Relaxed structures: I-42m Zr3GeO8(103) on I-42d CuAlS2(101)

2 cells of Zr3GeO8(103) on 3 of CuAlS2(101), with [31-1] along [1-3-1]; the film is strained by +3.8% and −2.7% in the plane and −0.8% along its normal. The learned potential PET-MAD placed the film on the substrate, for up to three pairs of terminations. DFT then relaxed up to 6 Å on each side of the interface, with the rest of the substrate held and the rest of the film rigid, and the same atoms of each slab alone.

The interface (24 Al, 24 Cu, 14 Ge, 112 O, 48 S and 42 Zr atoms), relaxed in r2SCAN+rVV10:
264
Lattice="7.9158 5.8518 0 -7.9158 5.8518 0 0 0 51.84" pbc="T T F"
S -1.652 3.98 6.566
S 3.625 3.98 6.566
S 0.986 9.832 6.566
Cu -0.097 2.683 7.176
Cu -2.736 8.535 7.176
Cu 2.542 8.535 7.176
Cu -5.603 5.254 7.804
Cu -0.326 5.254 7.804
Cu 4.951 5.254 7.804
S 1.429 1.525 8.105
S -1.209 7.377 8.105
S 4.068 7.377 8.105
Al -2.554 3.387 8.508
Al 2.724 3.387 8.508
Al 0.085 9.239 8.508
S -3.888 5.112 9.222
S 1.389 5.112 9.222
S 6.666 5.112 9.222
Al -0.009 1.062 9.804
Al -2.648 6.914 9.804
Al 2.629 6.914 9.804
S -1.331 2.801 10.361
S -3.969 8.653 10.361
S 1.308 8.653 10.361
Cu -5.279 4.571 10.965
Cu -0.001 4.571 10.965
Cu 5.276 4.571 10.965
S -6.631 6.326 11.56
S -1.354 6.326 11.56
S 3.923 6.326 11.56
Cu -2.639 2.234 12.149
Cu 2.639 2.234 12.149
Cu 0 8.086 12.149
S -3.958 4.01 12.769
S 1.319 4.01 12.769
S -1.319 9.862 12.769
Al -2.639 5.755 13.326
Al 2.639 5.755 13.326
Al 0 11.607 13.326
S -1.285 1.663 13.915
S -3.923 7.515 13.915
S 1.354 7.515 13.915
Al 0 3.424 14.504
Al -2.639 9.276 14.504
Al 2.639 9.276 14.504
S -6.597 5.169 15.062
S -1.319 5.169 15.062
S 3.958 5.169 15.062
Cu -5.277 6.945 15.682
Cu 0 6.945 15.682
Cu 5.277 6.945 15.682
S 1.285 2.853 16.27
S -1.354 8.705 16.27
S 3.923 8.705 16.27
Cu -2.639 4.614 16.859
Cu 2.639 4.614 16.859
Cu 0 10.466 16.859
S -3.958 6.39 17.479
S 1.319 6.39 17.479
S 6.597 6.39 17.479
Al 0 2.283 18.037
Al -2.639 8.134 18.037
Al 2.639 8.134 18.037
S -1.285 4.043 18.626
S 3.993 4.043 18.626
S 1.354 9.895 18.626
Al -0.003 5.814 19.217
Al 5.246 5.835 19.16
Al -5.249 5.781 19.252
S 1.357 1.702 19.749
S -1.312 7.561 19.788
S 3.945 7.569 19.789
Cu -2.611 3.474 20.423
Cu 2.632 3.489 20.398
Cu 0.023 9.35 20.453
S 6.564 5.329 20.875
S 1.304 5.266 20.979
S -4.019 5.167 21.057
Cu 0.157 1.117 21.597
Cu -2.622 6.932 21.568
Cu 2.599 7.065 21.588
S -3.893 8.783 22.13
S -1.196 2.901 22.163
S 1.261 8.742 22.327
Al 5.112 4.836 22.53
Al 0.032 4.702 22.755
Al -5.302 4.654 22.904
S -1.404 6.308 23.424
S -6.416 6.529 23.39
S 3.985 6.601 23.38
Al -2.399 2.374 23.948
Al -0.375 8.234 23.856
S -1.148 10.384 23.931
Al 2.929 2.292 24.017
S 1.475 4.056 24.344
S -3.916 3.895 24.573
O -3.911 7.803 25.354
O -2.007 1.8 25.598
O -0.474 8.183 25.645
O -6.184 4.921 25.892
Zr 3.759 7.078 26.121
O 3.565 5.133 26.225
Zr -0.132 10.262 26.197
Zr -2.383 7.627 26.56
O 1.677 6.808 26.731
O -0.525 4.168 26.823
Zr 1.558 4.592 26.886
O -2.153 9.68 26.901
Zr -0.715 2.128 27.217
Zr -4.733 4.729 27.212
O -2.88 5.663 27.24
O 1.383 2.523 27.275
O 7.462 5.896 27.505
O 3.492 8.628 27.49
O 4.78 6.563 27.91
O 0.782 9.425 27.935
Ge 4.726 4.772 27.967
Ge 0.849 7.647 28.07
O -0.867 7.226 28.191
O 3.062 4.279 28.47
O -5.774 5.873 28.548
O -3.385 7.975 28.472
O -1.89 2.925 28.604
Zr -1.434 4.961 28.676
O 0.675 5.234 28.688
Zr 2.523 2.005 28.907
O 5.846 4.552 29.409
O 1.956 7.467 29.442
Zr 0.157 10.964 29.444
O 0.207 1.463 29.523
O -3.776 4.34 29.495
Zr 4.165 8.005 29.469
Zr -2.041 8.141 30.135
Zr 1.982 5.213 30.259
O 3.815 6.07 30.343
O -0.177 8.953 30.305
O -1.857 6.152 30.352
O 2.016 3.182 30.477
O -0.58 4.063 30.684
O -4.469 6.968 30.725
Ge -0.505 2.322 30.899
Ge -4.457 5.205 30.878
O -2.223 1.852 31.046
O -6.192 4.79 31.015
O 7.208 5.549 31.391
O 3.25 8.475 31.391
O 0.734 6.249 31.458
O -3.224 9.175 31.458
Zr 5.187 5.313 31.613
Zr 1.229 8.239 31.613
O 0.59 1.975 32.254
Zr 2.826 2.518 32.288
O 2.758 4.717 32.341
O -3.368 4.901 32.254
Zr -1.132 5.444 32.288
O -1.2 7.643 32.341
Zr -3.341 2.647 32.994
Zr -7.299 5.572 32.994
O -1.465 3.47 33.127
O -5.423 6.396 33.127
O 4.767 6.494 33.224
O 0.809 9.42 33.224
O 2.152 7.339 33.536
O -1.806 10.265 33.536
Ge 2.139 5.589 33.745
Ge -1.818 8.515 33.745
O 0.418 5.154 33.891
O -3.54 8.08 33.891
O 1.959 2.983 34.229
O -1.999 5.909 34.229
O -0.557 0.758 34.296
O -4.515 3.684 34.296
Zr -0.062 2.748 34.452
Zr -4.02 5.673 34.452
O 3.257 5.261 35.092
Zr 5.493 5.804 35.127
O -0.701 8.187 35.092
Zr 1.535 8.73 35.127
O -2.491 2.151 35.179
O -6.449 5.077 35.179
Zr 3.284 3.007 35.832
Zr -0.674 5.933 35.832
O 5.16 3.83 35.965
O 1.202 6.756 35.965
O -0.482 3.928 36.062
O -4.439 6.854 36.062
O 0.861 1.847 36.374
O -3.097 4.773 36.374
Ge -3.109 3.023 36.584
Ge -7.067 5.949 36.584
O 7.043 5.514 36.729
O 3.085 8.44 36.729
O 2.11 4.044 37.135
O 4.626 6.269 37.068
O -1.848 6.97 37.135
O 0.668 9.195 37.068
Zr 2.605 6.034 37.29
Zr -1.353 8.959 37.29
O -1.992 2.695 37.93
O -5.95 5.621 37.93
Zr 0.244 3.238 37.965
O 0.176 5.437 38.017
Zr -3.714 6.164 37.965
O -3.782 8.363 38.017
Zr 5.951 6.293 38.67
Zr 1.993 9.219 38.67
O -0.089 1.264 38.803
O -4.047 4.19 38.803
O 2.185 7.214 38.901
O -1.773 10.14 38.901
O 3.528 5.133 39.212
O -0.43 8.059 39.212
Ge 3.516 3.384 39.422
Ge -0.442 6.309 39.422
O 1.794 2.948 39.567
O -2.164 5.874 39.567
O -0.623 3.704 39.906
O -4.581 6.63 39.906
O 4.755 7.347 39.965
O 0.797 10.273 39.965
Zr -2.66 3.474 40.139
Zr -6.618 6.4 40.139
O 0.691 5.923 40.715
O -3.266 8.849 40.715
O 6.759 5.831 40.816
Zr 2.863 6.527 40.772
O 2.801 8.757 40.816
Zr -1.095 9.453 40.772
Zr 0.716 3.708 41.466
Zr -3.242 6.634 41.466
O 0.882 1.724 41.747
O 2.563 4.532 41.731
O -3.076 4.65 41.747
O -1.395 7.458 41.731
O -1.784 2.571 42.121
O -5.742 5.497 42.121
Ge 6.156 6.654 42.258
Ge 2.198 9.58 42.258
O 4.391 6.311 42.421
O 0.433 9.236 42.421
O 1.988 7.11 42.629
O -1.97 10.036 42.629
O -0.344 4.771 42.918
O -4.302 7.697 42.918
Zr 4.005 3.973 43.124
Zr 0.047 6.899 43.124
O 7.215 6.291 43.594
O 3.257 9.217 43.594
Zr -2.501 3.762 43.745
Zr -6.459 6.688 43.745
O 1.462 3.029 43.947
O -2.496 5.955 43.947
Zr 3.312 6.979 44.227
Zr -0.646 9.905 44.227
Ge 0.449 4.298 44.578
Ge -3.509 7.224 44.578
O 3.775 5.139 44.668
O 4.933 7.905 44.741
O -0.183 8.065 44.668
O 0.976 10.831 44.741
O 1.17 5.859 44.789
O -2.788 8.784 44.789
O -1.049 3.796 45.244
O -5.007 6.721 45.244

The strained slab of I-42m Zr3GeO8(103) alone (14 Ge, 112 O and 42 Zr atoms), relaxed in r2SCAN+rVV10:
168
Lattice="7.9158 5.8518 0 -7.9158 5.8518 0 0 0 33.6" pbc="T T F"
O -2.285 1.733 6.99
O -6.244 4.66 6.99
O 3.095 5.357 7.027
O -0.863 8.283 7.027
Zr 3.752 7.173 7.534
Zr -0.206 10.099 7.534
O -0.319 4.062 7.552
O -4.277 6.988 7.553
Zr 1.494 4.676 8.117
O 1.553 6.909 8.143
Zr -2.464 7.602 8.117
O -2.405 9.835 8.143
Zr -0.784 2.189 8.274
Zr -4.742 5.115 8.274
O 1.34 2.584 8.649
O -2.617 5.51 8.649
O 7.455 5.939 8.747
O 3.497 8.865 8.746
O 4.56 6.537 9.28
O 0.602 9.463 9.28
Ge 4.752 4.776 9.488
Ge 0.795 7.702 9.487
O 3.042 4.349 9.689
O -0.916 7.275 9.689
O -1.781 2.92 9.84
O -5.739 5.846 9.84
O 0.612 5.176 9.979
O -3.346 8.102 9.979
Zr 2.494 2.044 10.19
Zr -1.464 4.97 10.19
O 5.912 4.606 10.811
O 1.954 7.532 10.811
Zr 4.156 8.106 10.776
Zr 0.198 11.032 10.776
O 0.341 1.429 10.965
O -3.617 4.355 10.965
Zr 1.972 5.24 11.582
Zr -1.986 8.166 11.582
O 3.817 6.077 11.695
O -0.141 9.004 11.695
O 2.099 3.24 11.802
O -1.859 6.165 11.802
O -0.529 4.064 12.088
O -4.487 6.99 12.088
Ge -0.472 2.313 12.261
Ge -4.43 5.239 12.261
O -2.202 1.876 12.357
O -6.16 4.802 12.357
O 7.232 5.582 12.768
O 0.759 6.283 12.835
O 3.274 8.508 12.768
O -3.199 9.209 12.835
Zr 5.211 5.347 12.991
Zr 1.253 8.273 12.991
O 0.614 2.008 13.631
O -3.344 4.934 13.631
Zr 2.851 2.551 13.666
O 2.783 4.75 13.718
Zr -1.107 5.477 13.666
O -1.175 7.676 13.718
Zr -3.316 2.68 14.371
Zr -7.274 5.606 14.371
O -1.441 3.503 14.504
O -5.399 6.429 14.504
O 4.792 6.527 14.601
O 0.834 9.453 14.601
O 2.177 7.372 14.913
O -1.781 10.298 14.913
Ge 2.164 5.623 15.123
Ge -1.794 8.549 15.123
O 0.443 5.187 15.268
O -3.515 8.113 15.268
O 1.983 3.017 15.607
O -1.975 5.943 15.607
O -0.532 0.791 15.673
O -4.49 3.717 15.673
Zr -0.038 2.781 15.829
Zr -3.996 5.707 15.829
O 3.281 5.294 16.469
Zr 5.518 5.837 16.504
O -0.677 8.22 16.469
Zr 1.56 8.763 16.504
O -2.466 2.184 16.556
O -6.424 5.11 16.556
Zr 3.309 3.04 17.209
Zr -0.649 5.966 17.209
O 5.184 3.864 17.343
O 1.226 6.789 17.343
O -0.457 3.961 17.44
O -4.415 6.887 17.44
O 0.886 1.881 17.752
O -3.072 4.806 17.752
Ge -3.085 3.057 17.961
Ge -7.043 5.983 17.961
O 7.067 5.547 18.106
O 3.11 8.473 18.106
O 4.65 6.303 18.445
O 0.692 9.229 18.445
O 2.135 4.077 18.512
O -1.823 7.003 18.512
Zr 2.629 6.067 18.667
Zr -1.329 8.993 18.667
O -1.968 2.728 19.308
Zr 0.269 3.271 19.342
O -5.926 5.654 19.308
Zr -3.689 6.197 19.342
O 0.201 5.47 19.395
O -3.757 8.396 19.395
Zr 5.976 6.326 20.048
Zr 2.018 9.252 20.048
O -0.065 1.298 20.181
O -4.022 4.223 20.181
O 2.21 7.247 20.278
O -1.748 10.173 20.278
O 3.553 5.167 20.59
O -0.405 8.092 20.59
Ge 3.54 3.417 20.799
Ge -0.418 6.343 20.799
O 1.819 2.982 20.945
O -2.139 5.907 20.945
O -0.598 3.737 21.283
O -4.556 6.663 21.283
O 4.78 7.38 21.342
O 0.822 10.306 21.342
Zr -2.635 3.507 21.516
Zr -6.593 6.433 21.516
O 0.716 5.956 22.093
Zr 2.888 6.56 22.149
O -3.242 8.882 22.093
Zr -1.07 9.486 22.149
O 6.783 5.864 22.193
O 2.825 8.79 22.193
Zr 0.74 3.741 22.843
Zr -3.218 6.667 22.843
O 0.906 1.757 23.124
O 2.588 4.565 23.108
O -3.051 4.683 23.124
O -1.37 7.491 23.108
O -1.759 2.604 23.498
O -5.717 5.53 23.498
Ge 6.181 6.688 23.635
Ge 2.223 9.614 23.635
O 4.415 6.344 23.798
O 0.458 9.27 23.798
O 2.013 7.143 24.006
O -1.945 10.069 24.006
O -0.32 4.805 24.296
O -4.278 7.731 24.296
Zr 4.03 4.006 24.501
Zr 0.072 6.932 24.501
O 7.239 6.324 24.972
O 3.281 9.25 24.972
Zr -2.476 3.795 25.123
Zr -6.434 6.721 25.123
O 1.486 3.063 25.325
O -2.472 5.989 25.325
Zr 3.337 7.013 25.604
Zr -0.621 9.939 25.604
Ge 0.473 4.332 25.956
O 3.799 5.173 26.045
Ge -3.485 7.258 25.956
O -0.159 8.099 26.045
O 4.958 7.938 26.119
O 1 10.864 26.119
O 1.195 5.892 26.167
O -2.763 8.818 26.167
O -1.025 3.829 26.622
O -4.983 6.755 26.622

The interface (24 Al, 24 Cu, 14 Ge, 112 O, 48 S and 42 Zr atoms), relaxed in r2SCAN+rVV10:
264
Lattice="7.9158 5.8518 0 -7.9158 5.8518 0 0 0 53.76" pbc="T T F"
S -1.652 3.98 7.383
S 3.625 3.98 7.383
S 0.986 9.832 7.383
Cu -0.097 2.683 7.992
Cu -2.736 8.535 7.992
Cu 2.542 8.535 7.992
Cu -5.603 5.254 8.621
Cu -0.326 5.254 8.621
Cu 4.951 5.254 8.621
S 1.429 1.525 8.922
S -1.209 7.377 8.922
S 4.068 7.377 8.922
Al -2.554 3.387 9.325
Al 2.724 3.387 9.325
Al 0.085 9.239 9.325
S -3.888 5.112 10.039
S 1.389 5.112 10.039
S 6.666 5.112 10.039
Al -0.009 1.062 10.621
Al -2.648 6.914 10.621
Al 2.629 6.914 10.621
S -1.331 2.801 11.178
S -3.969 8.653 11.178
S 1.308 8.653 11.178
Cu -5.279 4.571 11.782
Cu -0.001 4.571 11.782
Cu 5.276 4.571 11.782
S -6.631 6.326 12.377
S -1.354 6.326 12.377
S 3.923 6.326 12.377
Cu -2.639 2.234 12.966
Cu 2.639 2.234 12.966
Cu 0 8.086 12.966
S -3.958 4.01 13.586
S 1.319 4.01 13.586
S -1.319 9.862 13.586
Al -2.639 5.755 14.143
Al 2.639 5.755 14.143
Al 0 11.607 14.143
S -1.285 1.663 14.732
S -3.923 7.515 14.732
S 1.354 7.515 14.732
Al 0 3.424 15.321
Al -2.639 9.276 15.321
Al 2.639 9.276 15.321
S -6.597 5.169 15.879
S -1.319 5.169 15.879
S 3.958 5.169 15.879
Cu -5.277 6.945 16.499
Cu 0 6.945 16.499
Cu 5.277 6.945 16.499
S 1.285 2.853 17.087
S -1.354 8.705 17.087
S 3.923 8.705 17.087
Cu -2.639 4.614 17.676
Cu 2.639 4.614 17.676
Cu 0 10.466 17.676
S -3.958 6.39 18.296
S 1.319 6.39 18.296
S 6.597 6.39 18.296
Al 0 2.283 18.854
Al -2.639 8.134 18.854
Al 2.639 8.134 18.854
S -1.285 4.043 19.442
S 3.993 4.043 19.442
S 1.354 9.895 19.442
Al -5.302 5.824 19.993
Al 0.025 5.799 20.049
Al 5.272 5.806 20.033
S 1.307 1.71 20.595
S -1.307 7.544 20.584
S 3.933 7.518 20.642
Cu 2.701 3.418 21.246
Cu -2.676 3.469 21.178
Cu 0.007 9.323 21.226
S -4.001 5.264 21.722
S 1.374 5.223 21.804
S 6.519 5.213 21.804
Cu -0.063 1.141 22.343
Cu -2.588 6.973 22.396
Cu 2.789 6.926 22.61
S -1.36 2.929 22.992
S 1.35 8.678 22.973
S -3.923 8.736 23.078
Al -5.447 4.71 23.356
Al -0.02 4.694 23.47
Al 5.311 4.681 23.653
S -6.704 6.345 24.124
S -1.262 6.386 24.161
S 4.111 6.44 24.588
Al -5.204 7.855 24.722
Al -0.032 8.162 24.723
Al -2.559 2.466 24.856
S -3.809 4.47 24.941
S 1.47 3.875 25.143
S -1.253 9.949 25.251
O 0.909 7.81 26.128
O -1.575 2.534 26.277
O -4.716 7.288 26.369
Ge -0.079 3.32 26.661
Ge -4.536 5.541 26.749
O -0.409 5.012 26.934
O -6.118 4.928 27.192
O 3.503 8.634 27.39
O 4.624 3.479 27.469
O 7.008 5.958 27.486
Zr 5.144 5.359 27.604
Zr 1.541 8.726 27.663
O 0.784 2.546 27.987
O -3.337 5.413 28.058
Zr 2.943 2.856 28.32
O 2.829 5.036 28.298
Zr -1.292 5.827 28.431
O -1.019 7.842 28.387
Zr -7.386 5.916 28.789
Zr -3.321 2.934 29.015
O -1.475 3.729 29.068
O -5.465 6.761 29.053
O 4.798 6.794 29.114
O 0.639 9.802 29.267
O 5.94 4.66 29.512
O 2.038 7.626 29.462
Ge 2.12 5.863 29.674
Ge -1.803 8.765 29.665
O 0.378 5.476 29.835
O -3.534 8.31 29.905
O -0.54 1.112 30.212
O 1.964 3.358 30.225
O -4.592 4.009 30.169
O -2.125 6.173 30.332
Zr -0.055 3.089 30.41
Zr -4.181 6.023 30.46
O 3.22 5.62 31.053
Zr 5.434 6.133 31.064
O -0.771 8.495 31.094
Zr 1.432 9.078 31.09
O -2.576 2.45 31.169
O -6.399 5.407 31.224
Zr 3.245 3.354 31.841
Zr -0.739 6.26 31.847
O 1.137 7.078 31.938
O -0.561 4.244 32.016
O 5.093 4.177 31.962
O -4.544 7.201 32.065
O 0.768 2.174 32.346
O -3.19 5.1 32.346
Ge -3.202 3.35 32.556
Ge -7.16 6.276 32.556
O 6.95 5.841 32.701
O 2.992 8.767 32.701
O 4.533 6.596 33.039
O 0.575 9.522 33.039
O 2.017 4.371 33.106
O -1.941 7.297 33.106
Zr 2.512 6.36 33.262
Zr -1.446 9.286 33.262
O -2.085 3.022 33.902
Zr 0.151 3.565 33.937
O -6.043 5.948 33.902
Zr -3.807 6.491 33.937
O 0.083 5.764 33.989
O -3.875 8.69 33.989
Zr 5.858 6.62 34.642
Zr 1.9 9.545 34.642
O -0.182 1.591 34.776
O -4.14 4.517 34.776
O 6.05 4.615 34.873
O 2.092 7.541 34.873
O 3.435 5.46 35.184
O -0.523 8.386 35.184
Ge 3.423 3.711 35.394
Ge -0.535 6.636 35.394
O 1.701 3.275 35.539
O -2.257 6.201 35.539
O -0.716 4.03 35.878
O -4.674 6.956 35.878
O 4.684 7.657 35.945
O 0.726 10.583 35.945
Zr -2.737 3.795 36.1
Zr -6.695 6.721 36.1
O 4.539 3.382 36.74
O 0.582 6.308 36.74
O 6.708 6.124 36.828
Zr 2.818 6.851 36.775
O 2.75 9.05 36.828
Zr -1.14 9.777 36.775
Zr 0.609 4.054 37.48
Zr -3.349 6.98 37.48
O 2.485 4.877 37.614
O -1.473 7.803 37.614
O 0.801 2.049 37.711
O -3.157 4.975 37.711
O -1.814 2.894 38.023
O -5.772 5.82 38.023
Ge 6.089 6.997 38.232
Ge 2.132 9.922 38.232
O 4.368 6.561 38.378
O 0.41 9.487 38.378
O 5.909 4.39 38.716
O 1.951 7.316 38.716
O -0.565 5.091 38.783
O -4.523 8.017 38.783
Zr 3.888 4.155 38.938
Zr -0.07 7.081 38.938
O -0.709 0.816 39.579
Zr 1.527 1.359 39.613
O -4.667 3.742 39.579
Zr -2.431 4.285 39.613
O 1.459 3.558 39.666
O -2.499 6.484 39.666
Zr 3.276 7.34 40.319
Zr -0.682 10.266 40.319
O -2.764 2.311 40.452
O -6.722 5.237 40.452
O 3.468 5.335 40.549
O -0.49 8.261 40.549
O 0.853 6.18 40.861
O -3.105 9.106 40.861
Ge 0.846 4.418 41.072
Ge -3.112 7.344 41.072
O -0.859 3.969 41.224
O -4.817 6.894 41.224
O 0.709 1.83 41.559
O -3.249 4.756 41.559
O 6.017 5.501 41.579
O 2.059 8.427 41.579
Zr -1.287 1.612 41.686
Zr -5.245 4.538 41.686
O 1.97 4.033 42.401
Zr 4.099 4.642 42.428
O -1.988 6.959 42.401
Zr 0.141 7.568 42.428
O 3.897 6.772 42.486
O -0.061 9.698 42.486
Zr 1.985 1.892 43.282
O -1.962 2.75 43.255
Zr -1.973 4.818 43.282
O -0.054 5.624 43.327
O -5.92 5.676 43.255
O -4.012 8.55 43.327
O -0.468 0.766 43.625
O -4.426 3.692 43.625
Ge 3.476 7.797 43.83
Ge -0.482 10.723 43.83
O 5.669 4.61 44.05
O 1.711 7.535 44.05
O 3.084 5.063 44.646
O -0.874 7.989 44.646
O 0.866 2.821 44.685
O -3.092 5.747 44.685
Zr 0.998 4.901 44.868
Zr -2.96 7.827 44.868
Zr -1.194 2.143 45.076
Zr -5.152 5.069 45.076
O 4.523 7.386 45.156
O 0.565 10.311 45.156
O -1.105 4.145 45.266
O -5.063 7.071 45.266
Zr 4.823 5.272 45.781
Zr 0.865 8.198 45.781
O 0.922 6.267 46.341
O 6.433 6.355 46.296
O -3.035 9.193 46.341
O 2.475 9.281 46.296

The strained slab of I-42m Zr3GeO8(103) alone (14 Ge, 112 O and 42 Zr atoms), relaxed in r2SCAN+rVV10:
168
Lattice="7.9158 5.8518 0 -7.9158 5.8518 0 0 0 33.6" pbc="T T F"
O -0.636 4.487 6.944
O -4.594 7.413 6.945
O -2.239 1.972 7.385
O -6.197 4.898 7.386
Ge -0.795 2.912 7.616
O 4.581 3.787 7.578
Ge -4.753 5.838 7.616
O 0.623 6.713 7.578
O 7.059 5.547 7.668
O 3.101 8.473 7.668
Zr 5.132 5.598 8.047
Zr 1.174 8.524 8.047
O 0.705 2.195 8.191
O -3.253 5.12 8.191
Zr 2.998 2.925 8.477
Zr -0.96 5.851 8.477
O 2.815 5.067 8.644
O -1.143 7.993 8.643
Zr -3.48 2.958 9.04
Zr -7.438 5.884 9.04
O -1.393 3.628 9.258
O -5.351 6.553 9.258
O 4.608 6.867 9.611
O 0.651 9.793 9.611
O 5.891 4.733 9.867
O 1.933 7.659 9.867
Ge 2.105 5.899 9.992
Ge -1.852 8.825 9.991
O 0.38 5.424 10.122
O -3.577 8.35 10.122
O -0.577 1.076 10.481
O 1.901 3.217 10.477
O -4.535 4.002 10.481
O -2.057 6.143 10.477
Zr -0.103 3.053 10.81
Zr -4.061 5.979 10.81
O 3.155 5.582 11.398
Zr 5.404 6.176 11.425
O -0.803 8.508 11.399
Zr 1.446 9.102 11.425
O -2.434 2.497 11.541
O -6.391 5.423 11.541
Zr 3.198 3.356 12.109
Zr -0.76 6.282 12.109
O 5.063 4.158 12.278
O 1.105 7.085 12.278
O -0.542 4.277 12.354
O -4.5 7.203 12.354
O 0.769 2.173 12.665
O -3.189 5.099 12.665
Ge -3.202 3.349 12.874
Ge -7.16 6.275 12.874
O 6.95 5.84 13.02
O 2.992 8.766 13.02
O 2.018 4.369 13.425
O 4.533 6.595 13.358
O -1.94 7.295 13.425
O 0.575 9.521 13.358
Zr 2.512 6.359 13.58
Zr -1.446 9.285 13.58
O -2.085 3.02 14.221
O -6.043 5.946 14.221
Zr 0.152 3.564 14.255
O 0.084 5.762 14.308
Zr -3.806 6.49 14.255
O -3.874 8.688 14.308
Zr 5.859 6.618 14.961
Zr 1.901 9.544 14.961
O -0.182 1.59 15.094
O -4.14 4.516 15.094
O 6.051 4.614 15.191
O 2.093 7.54 15.191
O 3.436 5.459 15.503
O -0.522 8.385 15.503
Ge 3.423 3.709 15.712
Ge -0.535 6.635 15.712
O 1.701 3.274 15.858
O -2.257 6.2 15.858
O -0.716 4.029 16.196
O -4.674 6.955 16.196
O 4.684 7.655 16.263
O 0.727 10.581 16.263
Zr -2.737 3.793 16.419
Zr -6.695 6.719 16.419
O 4.54 3.38 17.059
O 6.708 6.122 17.146
O 0.582 6.306 17.059
Zr 2.818 6.85 17.093
O 2.751 9.048 17.146
Zr -1.139 9.776 17.093
Zr 0.61 4.052 17.799
Zr -3.348 6.978 17.799
O 2.485 4.876 17.932
O -1.473 7.802 17.932
O 0.802 2.048 18.029
O -3.156 4.974 18.029
O -1.813 2.893 18.341
O -5.771 5.819 18.341
Ge 6.09 6.995 18.55
Ge 2.132 9.921 18.55
O 4.368 6.56 18.696
O 0.411 9.486 18.696
O 5.909 4.389 19.034
O 1.951 7.315 19.034
O -0.564 5.09 19.101
O -4.522 8.015 19.101
Zr 3.888 4.153 19.257
Zr -0.07 7.079 19.257
O -0.709 0.815 19.897
Zr 1.528 1.358 19.932
O -4.667 3.74 19.897
Zr -2.43 4.284 19.932
O 1.46 3.557 19.984
O -2.498 6.482 19.984
Zr 3.277 7.338 20.637
Zr -0.681 10.264 20.637
O -2.764 2.31 20.77
O -6.722 5.236 20.77
O 3.469 5.334 20.867
O -0.489 8.26 20.867
O 0.854 6.179 21.179
O -3.104 9.105 21.179
Ge 0.847 4.417 21.391
Ge -3.111 7.343 21.391
O -0.859 3.967 21.542
O -4.817 6.893 21.542
O 0.71 1.828 21.878
O -3.248 4.754 21.878
O 6.018 5.5 21.898
O 2.06 8.425 21.898
Zr -1.287 1.61 22.005
Zr -5.245 4.536 22.005
O 1.97 4.032 22.72
Zr 4.1 4.64 22.746
O -1.987 6.958 22.72
Zr 0.142 7.566 22.746
O 3.897 6.771 22.804
O -0.061 9.697 22.804
Zr 1.985 1.891 23.601
O -1.961 2.749 23.573
Zr -1.973 4.817 23.601
O -0.054 5.623 23.645
O -5.919 5.675 23.573
O -4.012 8.549 23.645
O -0.467 0.765 23.944
O -4.425 3.691 23.944
Ge 3.476 7.795 24.148
Ge -0.482 10.721 24.148
O 5.67 4.608 24.368
O 1.712 7.534 24.368
O 0.867 2.82 25.003
O 3.084 5.062 24.964
O -3.091 5.746 25.003
O -0.874 7.988 24.964
Zr 0.999 4.9 25.187
Zr -2.959 7.826 25.187
Zr -1.194 2.142 25.395
Zr -5.152 5.067 25.395
O 4.524 7.384 25.475
O 0.566 10.31 25.475
O -1.105 4.143 25.585
O -5.063 7.069 25.585
Zr 4.824 5.271 26.099
Zr 0.866 8.196 26.099
O 6.434 6.353 26.615
O 2.476 9.279 26.615
O 0.923 6.266 26.66
O -3.035 9.192 26.66
